Relaxed structures from a DFT study of interstitial O in In2O3 (Ia-3)

They can include metastable forms, forms that only their symmetry keeps from distorting, and reference structures, such as a clean host or a free molecule. Many lattices were held, and may come from another functional. Learned potentials proposed many of the starting structures, and made any amorphous part.

A supercell with the defect (32 In and 49 O atoms, charge +2), relaxed in r2SCAN:
81
Lattice="0 10.157 0 0 0 -10.157 -10.157 0 0" pbc="T T T"
In -7.619 2.93 -10.155
In -7.619 7.952 -10.141
In -5.045 10.149 -10.124
O -6.492 1.377 -9.236
O -3.658 3.726 -9.194
O -8.74 6.437 -9.178
O -1.441 8.81 -9.187
O -0.997 1.427 -8.85
O -4.084 6.481 -8.872
O -9.19 3.68 -8.832
O -8.846 9.201 -8.772
O -3.763 0.968 -8.717
O -6.414 4.129 -8.725
O -1.329 6.049 -8.724
O -6.092 8.766 -8.674
In -5.087 2.544 -7.963
In -0.013 7.629 -7.954
In -7.374 0.138 -7.741
In -2.869 5.051 -7.652
In -2.24 10.148 -7.655
In -7.968 5.086 -7.648
In -4.987 7.558 -7.362
In -0.058 2.605 -7.341
O -8.903 1.094 -6.587
O -6.358 6.095 -6.559
O -1.351 4.125 -6.502
O -3.848 9.164 -6.495
O -6.093 1.371 -6.433
O -4.122 3.641 -6.426
O -9.197 6.517 -6.397
O -1.001 8.772 -6.416
O -1.538 1.383 -6.128
O -3.62 6.403 -6.076
O -8.721 3.798 -6.04
O -6.912 8.923 -5.841
In -5.034 0.075 -5.051
In -0.15 0.164 -5.143
In -7.638 2.216 -5.086
In -2.554 2.907 -5.079
In -5.024 5.054 -5.08
In -0.034 5.07 -5.076
In -7.585 6.929 -5.057
In -2.54 7.948 -5.079
O -8.029 9.508 -5.112
O -3.61 1.342 -4.093
O -6.506 3.754 -4.126
O -1.434 6.42 -4.091
O -8.205 8.719 -3.926
O -9.182 1.337 -3.738
O -0.958 3.632 -3.75
O -5.993 6.448 -3.729
O -4.091 8.741 -3.743
O -1.24 9.187 -3.68
O -6.385 1.01 -3.628
O -3.725 4.101 -3.649
O -8.855 6.049 -3.594
In -5.053 2.554 -2.864
In -0.044 7.592 -2.828
In -7.258 5.058 -2.505
In -2.195 5.058 -2.526
In -2.867 10.149 -2.53
In -7.86 0.129 -2.379
In -0.005 2.537 -2.2
In -5.068 7.619 -2.186
O -1.334 0.96 -1.454
O -8.82 4.112 -1.434
O -3.735 6.043 -1.445
O -9.163 8.755 -1.405
O -4.101 1.415 -1.334
O -6.041 3.65 -1.339
O -0.972 6.492 -1.319
O -6.387 9.191 -1.333
O -1.421 3.734 -0.974
O -6.497 6.429 -0.965
O -3.639 8.811 -0.967
O -8.757 1.38 -0.922
In -2.546 2.198 -0.017
In -5.064 5.063 -0.024
In -0.003 5.08 -0.002
In -2.527 7.262 -0.015
In -0.039 10.149 -0.023

A supercell with the defect (32 In and 49 O atoms, charge +2), relaxed in HSE06:
81
Lattice="0 10.157 0 0 0 -10.157 -10.157 0 0" pbc="T T T"
In -7.622 2.929 -10.155
In -7.619 7.951 -10.14
In -5.046 10.152 -10.124
O -6.495 1.379 -9.228
O -3.659 3.727 -9.187
O -8.741 6.438 -9.173
O -1.444 8.813 -9.181
O -1.005 1.43 -8.852
O -4.075 6.475 -8.874
O -9.187 3.686 -8.834
O -8.847 9.197 -8.781
O -3.766 0.972 -8.716
O -6.414 4.124 -8.726
O -1.327 6.057 -8.725
O -6.092 8.768 -8.666
In -5.089 2.545 -7.96
In -0.012 7.63 -7.953
In -7.377 0.137 -7.743
In -2.861 5.049 -7.653
In -2.243 10.152 -7.655
In -7.967 5.087 -7.649
In -4.978 7.553 -7.37
In -0.052 2.603 -7.345
O -8.902 1.097 -6.592
O -6.356 6.104 -6.558
O -1.347 4.114 -6.505
O -3.852 9.157 -6.49
O -6.093 1.364 -6.427
O -4.116 3.64 -6.425
O -9.193 6.51 -6.397
O -1.007 8.778 -6.419
O -1.534 1.381 -6.128
O -3.617 6.399 -6.082
O -8.717 3.797 -6.045
O -6.957 8.934 -5.835
In -0.151 0.167 -5.148
In -7.638 2.213 -5.086
In -2.553 2.904 -5.08
In -5.023 5.048 -5.081
In -0.034 5.066 -5.077
In -7.583 6.921 -5.056
In -2.54 7.944 -5.079
O -8.023 9.5 -5.092
In -5.028 0.08 -5.047
O -3.607 1.34 -4.086
O -6.508 3.749 -4.121
O -1.435 6.415 -4.087
O -8.167 8.719 -3.935
O -0.964 3.63 -3.752
O -9.178 1.333 -3.742
O -3.727 4.091 -3.651
O -5.995 6.433 -3.729
O -4.091 8.743 -3.744
O -1.237 9.177 -3.688
O -6.381 1.011 -3.62
O -8.856 6.056 -3.596
In -5.055 2.553 -2.859
In -0.049 7.585 -2.821
In -7.261 5.054 -2.505
In -2.202 5.056 -2.527
In -2.865 10.149 -2.529
In -7.859 0.124 -2.377
In -0.007 2.536 -2.203
In -5.07 7.617 -2.188
O -1.334 0.964 -1.456
O -8.822 4.106 -1.435
O -3.738 6.048 -1.445
O -9.164 8.756 -1.409
O -4.095 1.416 -1.331
O -6.047 3.652 -1.337
O -0.983 6.489 -1.318
O -6.388 9.186 -1.322
O -1.422 3.735 -0.982
O -6.497 6.429 -0.971
O -3.642 8.812 -0.974
O -8.756 1.379 -0.931
In -2.547 2.203 -0.017
In -5.064 5.062 -0.025
In -0.005 5.081 -0.002
In -2.528 7.266 -0.016
In -0.042 10.151 -0.024

A supercell with the defect (32 In and 49 O atoms, charge +2), relaxed in PBEsol:
81
Lattice="0 10.157 0 0 0 -10.157 -10.157 0 0" pbc="T T T"
In -7.62 2.931 -10.155
In -7.618 7.951 -10.14
In -5.043 10.147 -10.123
O -6.49 1.377 -9.237
O -3.661 3.724 -9.193
O -8.743 6.437 -9.175
O -1.44 8.809 -9.184
O -4.078 6.475 -8.873
O -1 1.424 -8.848
O -9.188 3.683 -8.832
O -8.845 9.198 -8.776
O -3.763 0.972 -8.718
O -6.415 4.128 -8.728
O -1.328 6.052 -8.727
O -6.091 8.768 -8.673
In -5.089 2.546 -7.963
In -0.012 7.629 -7.954
In -7.372 0.138 -7.741
In -2.868 5.051 -7.653
In -2.24 10.148 -7.655
In -7.968 5.087 -7.647
In -4.983 7.557 -7.366
In -0.056 2.604 -7.34
O -8.903 1.091 -6.583
O -6.355 6.097 -6.561
O -1.351 4.123 -6.5
O -3.846 9.161 -6.494
O -6.094 1.372 -6.433
O -4.118 3.644 -6.429
O -9.194 6.512 -6.399
O -1.003 8.776 -6.417
O -1.537 1.386 -6.13
O -3.62 6.403 -6.078
O -8.723 3.793 -6.043
O -6.925 8.936 -5.837
In -5.036 0.073 -5.052
In -0.155 0.167 -5.142
In -7.639 2.212 -5.084
In -2.555 2.909 -5.079
In -5.026 5.052 -5.084
In -0.032 5.07 -5.076
In -7.582 6.933 -5.056
In -2.542 7.949 -5.079
O -8.031 9.521 -5.099
O -3.612 1.342 -4.091
O -6.505 3.751 -4.125
O -1.432 6.42 -4.091
O -8.202 8.725 -3.922
O -9.181 1.334 -3.736
O -0.961 3.634 -3.749
O -3.726 4.099 -3.651
O -5.991 6.442 -3.727
O -4.095 8.743 -3.743
O -1.245 9.184 -3.683
O -6.388 1.012 -3.627
O -8.855 6.051 -3.594
In -5.054 2.553 -2.866
In -0.043 7.593 -2.831
In -7.257 5.056 -2.507
In -2.195 5.057 -2.527
In -2.869 10.148 -2.531
In -7.86 0.129 -2.373
In -0.006 2.537 -2.2
In -5.067 7.618 -2.185
O -1.335 0.962 -1.453
O -8.82 4.109 -1.434
O -3.734 6.045 -1.444
O -9.161 8.756 -1.403
O -4.1 1.411 -1.335
O -6.043 3.65 -1.339
O -0.974 6.488 -1.323
O -6.386 9.185 -1.328
O -1.419 3.733 -0.976
O -6.494 6.428 -0.968
O -3.639 8.809 -0.97
O -8.762 1.381 -0.92
In -2.546 2.197 -0.018
In -5.063 5.061 -0.026
In -0.003 5.08 -0.002
In -2.524 7.26 -0.017
In -0.041 10.147 -0.023

A supercell with the defect (32 In and 49 O atoms, charge +2), relaxed in RPBE:
81
Lattice="0 10.157 0 0 0 -10.157 -10.157 0 0" pbc="T T T"
In -7.619 2.936 -10.154
In -7.617 7.955 -10.14
In -5.039 10.142 -10.12
O -6.495 1.373 -9.249
O -3.651 3.731 -9.199
O -8.734 6.434 -9.18
O -1.452 8.812 -9.186
O -0.996 1.432 -8.853
O -4.088 6.49 -8.879
O -9.193 3.674 -8.835
O -8.852 9.201 -8.762
O -3.766 0.969 -8.706
O -6.409 4.133 -8.718
O -1.324 6.048 -8.715
O -6.092 8.762 -8.682
In -5.09 2.545 -7.966
In -0.013 7.631 -7.952
In -7.373 0.142 -7.743
In -2.874 5.053 -7.655
In -2.238 10.146 -7.653
In -7.971 5.087 -7.647
In -4.99 7.563 -7.359
In -0.064 2.608 -7.339
O -8.911 1.089 -6.59
O -6.352 6.085 -6.574
O -1.35 4.134 -6.507
O -3.847 9.17 -6.506
O -6.092 1.381 -6.432
O -4.125 3.632 -6.424
O -9.202 6.528 -6.391
O -0.993 8.767 -6.406
O -1.549 1.383 -6.128
O -3.613 6.401 -6.074
O -8.715 3.8 -6.038
O -6.892 8.913 -5.855
In -5.037 0.073 -5.056
In -0.157 0.169 -5.134
In -7.64 2.215 -5.084
In -2.555 2.914 -5.077
In -5.026 5.053 -5.085
In -0.033 5.073 -5.075
In -7.582 6.922 -5.058
In -2.542 7.951 -5.079
O -8.023 9.504 -5.117
O -3.599 1.337 -4.097
O -6.515 3.759 -4.132
O -1.442 6.418 -4.094
O -8.197 8.716 -3.916
O -0.954 3.622 -3.755
O -4.103 8.734 -3.752
O -9.181 1.344 -3.734
O -5.982 6.454 -3.733
O -1.241 9.191 -3.669
O -6.381 1.01 -3.621
O -3.73 4.106 -3.64
O -8.86 6.043 -3.583
In -5.051 2.554 -2.868
In -0.038 7.598 -2.837
In -7.254 5.057 -2.508
In -2.19 5.059 -2.526
In -2.871 10.147 -2.533
In -7.859 0.138 -2.369
In -0.005 2.539 -2.195
In -5.069 7.621 -2.186
O -1.331 0.959 -1.465
O -3.739 6.042 -1.456
O -8.825 4.115 -1.444
O -9.161 8.752 -1.398
O -4.106 1.419 -1.331
O -6.039 3.639 -1.336
O -0.966 6.503 -1.319
O -6.379 9.19 -1.342
O -1.429 3.74 -0.969
O -6.506 6.424 -0.964
O -3.626 8.814 -0.967
O -8.758 1.38 -0.905
In -2.548 2.195 -0.019
In -5.064 5.063 -0.027
In -0.002 5.083 -0.002
In -2.524 7.258 -0.017
In -0.045 10.144 -0.023
